Relaxed crystal structures

Zr3Si4SbSe (Amm2), relaxed in r2SCAN:
{"group": "Amm2", "cell": {"a": 3.68, "b": 3.694, "c": 49.063}, "sites": [["Si", "2b", 0.5, 0, 0], ["Si", "2a", 0, 0, 0.5], ["Zr", "2a", 0, 0, 0.0437], ["Se", "2b", 0.5, 0, 0.564], ["Se", "2a", 0, 0, 0.1064], ["Zr", "2b", 0.5, 0, 0.6263], ["Si", "2b", 0.5, 0, 0.1705], ["Si", "2a", 0, 0, 0.6707], ["Zr", "2a", 0, 0, 0.2135], ["Sb", "2b", 0.5, 0, 0.7404], ["Sb", "2a", 0, 0, 0.2786], ["Zr", "2b", 0.5, 0, 0.8056], ["Si", "2b", 0.5, 0, 0.3481], ["Si", "2a", 0, 0, 0.8483], ["Zr", "2a", 0, 0, 0.3926], ["Si", "2b", 0.5, 0, 0.9082], ["Si", "2a", 0, 0, 0.9396], ["Zr", "2b", 0.5, 0, 0.4562]]}

Zr3Ge4SbTe (Amm2), relaxed in r2SCAN:
{"group": "Amm2", "cell": {"a": 3.787, "b": 3.797, "c": 52.553}, "sites": [["Ge", "2b", 0.5, 0, 0], ["Ge", "2a", 0, 0, 0.5], ["Zr", "2a", 0, 0, 0.0408], ["Te", "2b", 0.5, 0, 0.5656], ["Te", "2a", 0, 0, 0.1237], ["Zr", "2b", 0.5, 0, 0.6479], ["Ge", "2b", 0.5, 0, 0.1893], ["Ge", "2a", 0, 0, 0.6893], ["Zr", "2a", 0, 0, 0.2303], ["Sb", "2b", 0.5, 0, 0.7538], ["Sb", "2a", 0, 0, 0.2903], ["Zr", "2b", 0.5, 0, 0.8138], ["Ge", "2b", 0.5, 0, 0.3545], ["Ge", "2a", 0, 0, 0.8546], ["Zr", "2a", 0, 0, 0.3968], ["Ge", "2b", 0.5, 0, 0.9103], ["Ge", "2a", 0, 0, 0.9439], ["Zr", "2b", 0.5, 0, 0.4582]]}

Zr2TiSi4SbSe (Amm2), relaxed in r2SCAN:
{"group": "Amm2", "cell": {"a": 3.635, "b": 3.632, "c": 48.125}, "sites": [["Si", "2b", 0.5, 0, 0.0001], ["Si", "2a", 0, 0, 0.5], ["Zr", "2a", 0, 0, 0.0447], ["Se", "2b", 0.5, 0, 0.5663], ["Se", "2a", 0, 0, 0.1111], ["Zr", "2b", 0.5, 0, 0.6321], ["Si", "2b", 0.5, 0, 0.1774], ["Si", "2a", 0, 0, 0.6774], ["Zr", "2a", 0, 0, 0.2214], ["Sb", "2b", 0.5, 0, 0.7497], ["Sb", "2a", 0, 0, 0.2883], ["Zr", "2b", 0.5, 0, 0.8169], ["Si", "2b", 0.5, 0, 0.3607], ["Si", "2a", 0, 0, 0.8606], ["Ti", "2a", 0, 0, 0.4025], ["Si", "2b", 0.5, 0, 0.9138], ["Si", "2a", 0, 0, 0.9467], ["Ti", "2b", 0.5, 0, 0.459]]}

Hf2TiSi4SbSe (Amm2), relaxed in r2SCAN:
{"group": "Amm2", "cell": {"a": 3.623, "b": 3.618, "c": 47.592}, "sites": [["Si", "2b", 0.5, 0, 0.0001], ["Si", "2a", 0, 0, 0.5], ["Hf", "2a", 0, 0, 0.0444], ["Se", "2b", 0.5, 0, 0.5661], ["Se", "2a", 0, 0, 0.1098], ["Hf", "2b", 0.5, 0, 0.6311], ["Si", "2b", 0.5, 0, 0.1761], ["Si", "2a", 0, 0, 0.6761], ["Hf", "2a", 0, 0, 0.2197], ["Sb", "2b", 0.5, 0, 0.7477], ["Sb", "2a", 0, 0, 0.2871], ["Hf", "2b", 0.5, 0, 0.8152], ["Si", "2b", 0.5, 0, 0.3586], ["Si", "2a", 0, 0, 0.8586], ["Ti", "2a", 0, 0, 0.401], ["Si", "2b", 0.5, 0, 0.9127], ["Si", "2a", 0, 0, 0.9458], ["Ti", "2b", 0.5, 0, 0.4584]]}

HfZrTiSi4SbSe (Amm2), relaxed in r2SCAN:
{"group": "Amm2", "cell": {"a": 3.627, "b": 3.623, "c": 47.978}, "sites": [["Si", "2b", 0.5, 0, 0], ["Si", "2a", 0, 0, 0.4999], ["Zr", "2a", 0, 0, 0.0447], ["Se", "2b", 0.5, 0, 0.5665], ["Se", "2a", 0, 0, 0.1122], ["Zr", "2b", 0.5, 0, 0.6335], ["Si", "2b", 0.5, 0, 0.1788], ["Si", "2a", 0, 0, 0.6789], ["Hf", "2a", 0, 0, 0.2221], ["Sb", "2b", 0.5, 0, 0.7499], ["Sb", "2a", 0, 0, 0.2889], ["Hf", "2b", 0.5, 0, 0.8169], ["Si", "2b", 0.5, 0, 0.3599], ["Si", "2a", 0, 0, 0.8599], ["Ti", "2a", 0, 0, 0.4019], ["Si", "2b", 0.5, 0, 0.9134], ["Si", "2a", 0, 0, 0.9464], ["Ti", "2b", 0.5, 0, 0.4587]]}

HfZrTiSi4SbSe (Cmcm), relaxed in r2SCAN:
{"group": "Cmcm", "cell": {"a": 3.55, "b": 51.805, "c": 3.566}, "sites": [["Si", "4c", 0, 0.4846, 0.25], ["Ti", "4c", 0, 0.0267, 0.25], ["Si", "4c", 0, 0.5657, 0.25], ["Si", "4c", 0, 0.9343, 0.25], ["Hf", "4c", 0, 0.3941, 0.25], ["Sb", "4c", 0, 0.1372, 0.25], ["Se", "4c", 0, 0.3129, 0.25], ["Zr", "4c", 0, 0.2078, 0.25], ["Si", "4c", 0, 0.75, 0.25]]}

HfZrTiSi4SbSe (Pmm2), relaxed in r2SCAN:
{"group": "Pmm2", "cell": {"a": 3.587, "b": 3.602, "c": 25.205}, "sites": [["Si", "1c", 0.5, 0, 0.0001], ["Si", "1b", 0, 0.5, 0], ["Zr", "1a", 0, 0, 0.0855], ["Se", "1d", 0.5, 0.5, 0.128], ["Se", "1a", 0, 0, 0.2175], ["Zr", "1d", 0.5, 0.5, 0.2589], ["Si", "1c", 0.5, 0, 0.3456], ["Si", "1b", 0, 0.5, 0.3454], ["Hf", "1a", 0, 0, 0.4282], ["Sb", "1d", 0.5, 0.5, 0.4867], ["Sb", "1b", 0, 0.5, 0.5923], ["Hf", "1c", 0.5, 0, 0.6506], ["Si", "1a", 0, 0, 0.7329], ["Si", "1d", 0.5, 0.5, 0.7328], ["Ti", "1b", 0, 0.5, 0.8126], ["Si", "1c", 0.5, 0, 0.8346], ["Si", "1a", 0, 0, 0.8979], ["Ti", "1d", 0.5, 0.5, 0.9212]]}
